Relaxed structures: P6/mmm SrPd5(0001) on I4/mcm W2B(211)

4 cells of SrPd5(0001) on 3 of W2B(211), with [1-100] along [1-31]; the film is strained by +4.0% and −4.7% in the plane and +0.6% along its normal. The learned potential PET-MAD placed the film on the substrate, for up to three pairs of terminations. DFT then relaxed up to 6 Å on each side of the interface, with the rest of the substrate held and the rest of the film rigid, and the same atoms of each slab alone.

The interface (36 B, 60 Pd, 12 Sr and 72 W atoms), relaxed in r2SCAN+rVV10:
180
Lattice="-5.4687 7.2473 0 -8.2807 -7.2473 0 0 0 38.4" pbc="T T F"
B -7.339 -3.857 6.957
B -8.225 3.391 6.957
B -3.641 3.391 6.957
W -9.523 -0.307 7.182
W -4.94 -0.307 7.182
W -0.357 -0.307 7.182
W -9.64 -3.343 7.295
W -5.057 -3.343 7.295
W -5.942 3.904 7.295
B -8.395 -5.237 7.377
W -11.646 1.401 7.431
W -7.063 1.401 7.431
W -2.48 1.401 7.431
B -9.28 2.01 7.377
B -4.697 2.01 7.377
W -11.859 -1.637 7.636
W -7.276 -1.637 7.636
W -2.693 -1.637 7.636
B -10.799 -0.116 9.088
B -6.216 -0.116 9.088
B -1.633 -0.116 9.088
W -7.405 -3.835 9.252
W -8.291 3.412 9.252
W -3.708 3.412 9.252
W -9.587 -2.095 9.519
W -5.004 -2.095 9.519
W -13.047 0.421 9.461
W -8.463 0.421 9.461
W -3.88 0.421 9.461
W -5.89 5.152 9.519
W -9.719 -5.07 9.81
W -10.605 2.178 9.81
W -6.021 2.178 9.81
B -11.848 -1.551 9.991
B -7.265 -1.551 9.991
B -2.681 -1.551 9.991
B -8.643 -3.462 11.235
B -4.06 -3.462 11.235
B -4.946 3.785 11.235
W -10.743 -0.03 11.377
W -6.16 -0.03 11.377
W -1.577 -0.03 11.377
W -7.491 -5.431 11.745
W -10.885 -3.033 11.698
W -6.302 -3.033 11.698
W -8.377 1.816 11.745
W -3.793 1.816 11.745
W -7.188 4.214 11.698
W -8.469 -1.196 12.096
W -3.885 -1.196 12.096
W -4.771 6.051 12.096
B -9.783 -5.092 12.272
B -10.668 2.155 12.272
B -6.085 2.155 12.272
B -11.901 0.445 13.371
B -7.317 0.445 13.371
B -2.734 0.445 13.371
W -8.631 -3.451 13.546
W -4.048 -3.451 13.546
W -4.934 3.796 13.546
W -8.718 -6.461 13.903
W -9.599 0.78 13.897
W -5.019 0.781 13.892
W -10.84 -1.61 13.957
W -6.255 -1.614 13.96
W -7.147 5.636 13.953
W -6.361 -4.627 14.292
W -7.242 2.628 14.29
W -2.662 2.63 14.293
B -4.816 6.01 14.45
B -8.516 -1.231 14.453
B -3.933 -1.238 14.451
B -9.836 -3.049 15.646
B -6.132 4.21 15.616
B -5.251 -3.061 15.652
W -11.967 0.393 15.771
W -7.387 0.396 15.78
W -2.812 0.395 15.762
W -7.518 -2.603 16.119
W -9.543 2.203 16.148
W -4.971 2.216 16.147
W -8.396 4.661 16.148
W -3.81 4.664 16.138
W -8.676 -5.046 16.183
W -9.696 -0.802 16.447
W -5.114 -0.799 16.431
W -6.013 6.464 16.413
B -6.342 -4.552 16.616
B -7.229 2.675 16.616
B -2.657 2.681 16.629
B -7.725 -6.516 17.803
B -4.005 0.699 17.822
B -8.618 0.7 17.884
W -6.135 4.271 17.944
W -9.88 -3.013 18.005
W -5.236 -3.031 18.009
W -10.877 1.243 18.226
W -7.38 -1.202 18.339
W -1.739 1.193 18.261
W -6.246 1.271 18.28
W -2.875 -1.263 18.444
W -12.058 -1.244 18.45
W -7.579 -4.273 18.622
W -8.383 2.864 18.632
W -3.895 2.94 18.626
B -6.005 6.517 18.649
B -5.11 -0.753 18.708
B -9.646 -0.729 18.701
Pd -7.763 -6.552 20.104
Pd -4.195 0.745 20.152
Pd -9.875 -4.731 20.395
Pd -5.693 -4.617 20.442
Pd -8.728 -2.146 20.361
Pd -7.674 0.596 20.417
Pd -6.156 3.041 20.357
Pd -3.549 -2.804 20.492
Pd -5.953 -1.748 20.455
Pd -10.565 -0.105 20.506
Pd -6.631 5.723 20.495
Pd -11.566 -2.657 20.587
Pd -1.128 0.49 22.368
Pd -3.25 2.457 22.444
Pd -5.263 -3.239 22.64
Pd -7.237 -1.001 22.64
Pd -11.996 0.776 22.566
Pd -5.996 1.688 22.573
Pd -7.621 4.242 22.625
Pd -10.084 -1.595 22.661
Sr -8.237 -4.006 22.951
Sr -4.032 -0.514 23.02
Sr -9.036 1.47 23.009
Sr -4.837 5.064 23.107
Pd -7.99 -6.736 24.819
Pd -5.911 -4.94 24.848
Pd -10.725 -3.177 24.825
Pd -1.728 -1.336 24.841
Pd -2.105 1.379 24.769
Pd -4.504 2.249 24.828
Pd -3.807 -3.141 24.866
Pd -6.235 -2.231 24.876
Pd -8.652 -1.341 24.892
Pd -11.055 -0.415 24.856
Pd -6.574 0.45 24.895
Pd -6.886 3.151 24.873
Sr -8.31 -4.065 26.98
Sr -4.17 -0.441 26.98
Sr -8.974 1.371 26.98
Sr -4.834 4.994 26.98
Pd -5.327 -3.462 27.059
Pd -10.132 -1.65 27.059
Pd -7.151 -1.043 27.059
Pd -1.187 0.162 27.059
Pd -11.956 0.768 27.059
Pd -5.991 1.973 27.059
Pd -3.011 2.58 27.059
Pd -7.815 4.392 27.059
Pd -7.977 -6.784 29.237
Pd -3.837 -3.16 29.237
Pd -6.24 -2.251 29.238
Pd -8.641 -1.348 29.237
Pd -11.044 -0.44 29.238
Pd -2.099 1.372 29.238
Pd -4.501 2.276 29.237
Pd -6.904 3.184 29.238
Pd -5.907 -4.969 29.265
Pd -10.711 -3.157 29.265
Pd -1.767 -1.345 29.265
Pd -6.571 0.466 29.265
Sr -8.309 -4.058 31.16
Sr -4.168 -0.434 31.16
Sr -8.973 1.377 31.16
Sr -4.832 5.001 31.16
Pd -5.287 -3.345 31.477
Pd -10.091 -1.533 31.477
Pd -7.19 -1.145 31.476
Pd -1.146 0.279 31.477
Pd -11.995 0.667 31.476
Pd -5.951 2.09 31.477
Pd -3.05 2.478 31.476
Pd -7.855 4.29 31.476

The strained slab of P6/mmm SrPd5(0001) alone (60 Pd and 12 Sr atoms), relaxed in r2SCAN+rVV10:
72
Lattice="-5.4687 7.2473 0 -8.2807 -7.2473 0 0 0 25.6" pbc="T T F"
Pd -7.908 -6.757 7.322
Pd -3.768 -3.134 7.322
Pd -6.169 -2.227 7.322
Pd -8.572 -1.322 7.323
Pd -10.974 -0.415 7.322
Pd -2.03 1.397 7.322
Pd -4.432 2.302 7.322
Pd -6.834 3.209 7.322
Pd -5.84 -4.945 7.428
Pd -10.643 -3.133 7.429
Pd -1.698 -1.321 7.429
Pd -6.503 0.49 7.429
Sr -8.242 -4.04 9.388
Sr -4.101 -0.417 9.39
Sr -8.905 1.395 9.388
Sr -4.765 5.019 9.389
Pd -5.239 -3.389 9.543
Pd -10.043 -1.576 9.543
Pd -7.103 -1.069 9.543
Pd -1.098 0.237 9.543
Pd -11.907 0.743 9.543
Pd -5.903 2.048 9.543
Pd -2.962 2.554 9.543
Pd -7.767 4.366 9.543
Pd -7.909 -6.759 11.716
Pd -5.839 -4.947 11.678
Pd -10.644 -3.135 11.678
Pd -3.769 -3.135 11.716
Pd -6.171 -2.229 11.711
Pd -8.573 -1.323 11.716
Pd -1.699 -1.323 11.677
Pd -10.976 -0.417 11.712
Pd -6.503 0.489 11.678
Pd -2.031 1.394 11.712
Pd -4.433 2.3 11.716
Pd -6.835 3.206 11.711
Sr -8.242 -4.042 13.813
Sr -4.101 -0.418 13.813
Sr -8.906 1.393 13.813
Sr -4.766 5.017 13.813
Pd -5.259 -3.439 13.892
Pd -10.063 -1.628 13.892
Pd -7.083 -1.021 13.892
Pd -1.118 0.184 13.892
Pd -11.887 0.791 13.892
Pd -5.923 1.996 13.892
Pd -2.942 2.603 13.892
Pd -7.747 4.415 13.892
Pd -7.909 -6.761 16.07
Pd -5.839 -4.947 16.098
Pd -10.643 -3.135 16.098
Pd -3.768 -3.137 16.07
Pd -6.171 -2.229 16.071
Pd -8.573 -1.326 16.07
Pd -1.698 -1.323 16.098
Pd -10.976 -0.417 16.071
Pd -6.503 0.489 16.098
Pd -2.031 1.395 16.071
Pd -4.433 2.298 16.07
Pd -6.835 3.207 16.071
Sr -8.24 -4.035 17.994
Sr -4.1 -0.412 17.994
Sr -8.905 1.4 17.994
Sr -4.764 5.024 17.994
Pd -5.218 -3.323 18.31
Pd -10.023 -1.511 18.31
Pd -7.122 -1.123 18.309
Pd -1.078 0.301 18.31
Pd -11.927 0.689 18.309
Pd -5.882 2.113 18.31
Pd -2.982 2.501 18.309
Pd -7.786 4.313 18.309

The interface (36 B, 60 Pd, 12 Sr and 72 W atoms), relaxed in r2SCAN+rVV10:
180
Lattice="-5.4687 7.2473 0 -8.2807 -7.2473 0 0 0 38.4" pbc="T T F"
B -7.339 -3.857 6.823
B -8.225 3.391 6.823
B -3.641 3.391 6.823
W -9.523 -0.307 7.048
W -4.94 -0.307 7.048
W -0.357 -0.307 7.048
B -8.395 -5.237 7.243
W -9.64 -3.343 7.161
W -5.057 -3.343 7.161
B -9.28 2.01 7.243
B -4.697 2.01 7.243
W -5.942 3.904 7.161
W -11.646 1.401 7.297
W -7.063 1.401 7.297
W -2.48 1.401 7.297
W -11.859 -1.637 7.502
W -7.276 -1.637 7.502
W -2.693 -1.637 7.502
B -10.799 -0.116 8.954
B -6.216 -0.116 8.954
B -1.633 -0.116 8.954
W -7.405 -3.835 9.118
W -8.291 3.412 9.118
W -3.708 3.412 9.118
W -13.047 0.421 9.327
W -8.463 0.421 9.327
W -3.88 0.421 9.327
W -9.587 -2.095 9.385
W -5.004 -2.095 9.385
W -5.89 5.152 9.385
W -9.719 -5.07 9.676
W -10.605 2.178 9.676
W -6.021 2.178 9.676
B -11.848 -1.551 9.857
B -7.265 -1.551 9.857
B -2.681 -1.551 9.857
B -8.643 -3.462 11.101
B -4.06 -3.462 11.101
B -4.946 3.785 11.101
W -10.743 -0.03 11.243
W -6.16 -0.03 11.243
W -1.577 -0.03 11.243
W -7.491 -5.431 11.612
W -10.885 -3.033 11.564
W -6.302 -3.033 11.564
W -8.377 1.816 11.612
W -3.793 1.816 11.612
W -7.188 4.214 11.564
W -8.469 -1.196 11.963
W -3.885 -1.196 11.963
W -4.771 6.051 11.963
B -9.783 -5.092 12.138
B -10.668 2.155 12.138
B -6.085 2.155 12.138
B -11.901 0.445 13.237
B -7.317 0.445 13.237
B -2.734 0.445 13.237
W -8.631 -3.451 13.412
W -4.048 -3.451 13.412
W -4.934 3.796 13.412
W -8.717 -6.457 13.75
W -10.818 -1.61 13.826
W -6.252 -1.613 13.829
W -9.601 0.784 13.77
W -5.027 0.779 13.754
W -7.136 5.634 13.811
W -6.354 -4.628 14.158
W -7.237 2.619 14.163
W -2.658 2.634 14.154
B -8.513 -1.224 14.322
B -3.932 -1.228 14.306
B -4.78 6.031 14.279
B -5.243 -3.081 15.527
B -6.135 4.176 15.522
B -9.827 -3.06 15.551
W -2.832 0.402 15.638
W -11.962 0.407 15.66
W -7.398 0.39 15.675
W -8.655 -5.054 16.024
W -7.501 -2.59 15.994
W -4.961 2.186 16.012
W -8.399 4.654 15.978
W -3.808 4.656 15.988
W -9.525 2.179 16.051
W -5.987 6.451 16.205
W -9.698 -0.807 16.334
W -5.114 -0.819 16.314
B -6.321 -4.556 16.473
B -7.205 2.691 16.484
B -2.638 2.686 16.463
B -7.793 -6.595 17.812
W -9.859 -3.015 17.928
W -5.218 -3.05 17.885
B -8.664 0.663 17.858
W -6.12 4.291 17.871
B -4.08 0.625 18.007
W -6.279 1.214 18.112
W -1.755 1.204 18.067
W -2.812 -1.225 18.179
W -10.926 1.245 18.153
W -12.063 -1.251 18.258
W -7.444 -1.277 18.259
W -7.596 -4.317 18.428
W -3.913 2.917 18.404
B -6.022 6.508 18.414
W -8.391 2.884 18.455
B -9.684 -0.773 18.648
B -5.134 -0.789 18.597
Pd -9.752 -4.871 20.306
Pd -5.834 -2.034 20.333
Pd -7.712 0.537 20.343
Pd -6.321 3.133 20.265
Pd -3.072 -2.363 20.374
Pd -10.781 -0.232 20.47
Pd -3.506 4.319 20.454
Pd -6.875 -5.086 20.632
Sr -4.421 0.813 21.05
Sr -5.614 6.527 21.117
Sr -8.758 -2.399 21.255
Sr -9.598 2.587 21.516
Pd -4.326 -1.765 22.738
Pd -6.685 -0.76 22.703
Pd -2.617 2.827 22.734
Pd -5.004 3.704 22.67
Pd -7.389 4.579 22.741
Pd -8.52 -5.314 22.754
Pd -9.153 0.055 22.839
Pd -6.984 1.873 22.764
Pd -6.455 -3.499 22.872
Pd -11.275 -1.726 22.877
Pd -11.641 0.894 22.884
Pd -2.285 0.087 22.981
Pd -7.03 -5.047 25.02
Pd -5.819 -1.967 24.985
Pd -2.882 -1.559 24.999
Pd -10.625 -0.209 25.047
Pd -7.616 0.391 24.993
Pd -1.655 1.714 25.007
Pd -6.459 3.407 24.971
Pd -3.559 3.956 24.992
Sr -4.633 0.975 25.141
Sr -8.812 -2.603 25.19
Sr -5.36 6.43 25.168
Sr -9.483 2.788 25.268
Pd -8.476 -5.348 27.213
Pd -6.405 -3.535 27.231
Pd -11.21 -1.723 27.231
Pd -4.336 -1.724 27.213
Pd -6.739 -0.817 27.212
Pd -9.141 0.087 27.213
Pd -2.265 0.089 27.231
Pd -11.544 0.994 27.212
Pd -7.069 1.901 27.231
Pd -2.599 2.806 27.212
Pd -5 3.711 27.213
Pd -7.403 4.618 27.212
Pd -6.994 -5.068 29.394
Pd -5.814 -1.991 29.396
Pd -2.853 -1.444 29.394
Pd -10.618 -0.179 29.396
Pd -7.658 0.368 29.394
Pd -1.673 1.633 29.396
Pd -6.478 3.445 29.396
Pd -3.518 3.991 29.394
Sr -8.806 -2.623 29.463
Sr -4.666 1.001 29.463
Sr -9.47 2.813 29.463
Sr -5.33 6.436 29.463
Pd -6.408 -3.529 31.545
Pd -11.212 -1.717 31.545
Pd -2.267 0.095 31.545
Pd -7.072 1.906 31.545
Pd -8.477 -5.34 31.62
Pd -4.337 -1.716 31.62
Pd -6.739 -0.807 31.627
Pd -9.141 0.095 31.62
Pd -11.543 1.004 31.627
Pd -2.598 2.816 31.627
Pd -5.001 3.719 31.62
Pd -7.403 4.628 31.627

The strained slab of P6/mmm SrPd5(0001) alone (60 Pd and 12 Sr atoms), relaxed in r2SCAN+rVV10:
72
Lattice="-5.4687 7.2473 0 -8.2807 -7.2473 0 0 0 25.6" pbc="T T F"
Pd -7.012 -5.143 7.288
Pd -5.761 -1.896 7.287
Pd -2.871 -1.519 7.288
Pd -10.565 -0.084 7.287
Pd -7.676 0.292 7.288
Pd -1.62 1.728 7.287
Pd -6.425 3.54 7.287
Pd -3.535 3.916 7.288
Sr -8.789 -2.614 7.619
Sr -4.648 1.01 7.619
Sr -9.453 2.822 7.619
Sr -5.312 6.446 7.619
Pd -8.457 -5.333 9.543
Pd -6.387 -3.521 9.5
Pd -11.192 -1.709 9.5
Pd -4.317 -1.71 9.543
Pd -6.719 -0.803 9.541
Pd -9.121 0.102 9.543
Pd -2.247 0.102 9.5
Pd -11.523 1.009 9.541
Pd -7.051 1.914 9.5
Pd -2.578 2.82 9.541
Pd -4.981 3.726 9.543
Pd -7.383 4.632 9.541
Pd -6.963 -5.023 11.713
Pd -5.811 -2.022 11.713
Pd -2.822 -1.4 11.713
Pd -10.616 -0.21 11.713
Pd -7.627 0.412 11.713
Pd -1.671 1.602 11.713
Pd -6.476 3.413 11.713
Pd -3.486 4.036 11.713
Sr -8.789 -2.617 11.789
Sr -4.649 1.007 11.789
Sr -9.453 2.819 11.789
Sr -5.313 6.442 11.789
Pd -8.457 -5.338 13.894
Pd -6.386 -3.524 13.912
Pd -11.19 -1.712 13.912
Pd -4.317 -1.714 13.894
Pd -6.72 -0.807 13.893
Pd -9.121 0.098 13.894
Pd -2.245 0.1 13.912
Pd -11.524 1.005 13.893
Pd -7.05 1.911 13.912
Pd -2.579 2.817 13.893
Pd -4.981 3.722 13.894
Pd -7.384 4.629 13.893
Pd -6.974 -5.057 16.075
Sr -8.787 -2.612 16.144
Pd -5.794 -1.98 16.077
Pd -2.834 -1.433 16.075
Pd -10.599 -0.168 16.077
Pd -7.639 0.379 16.075
Sr -4.646 1.011 16.144
Pd -1.654 1.644 16.077
Sr -9.451 2.823 16.144
Pd -6.458 3.456 16.077
Pd -3.498 4.002 16.075
Sr -5.311 6.447 16.144
Pd -6.388 -3.518 18.225
Pd -11.193 -1.706 18.225
Pd -2.248 0.105 18.225
Pd -7.053 1.917 18.225
Pd -8.458 -5.329 18.3
Pd -4.318 -1.706 18.3
Pd -6.719 -0.797 18.307
Pd -9.122 0.106 18.3
Pd -11.524 1.015 18.307
Pd -2.579 2.827 18.307
Pd -4.982 3.73 18.3
Pd -7.384 4.639 18.307
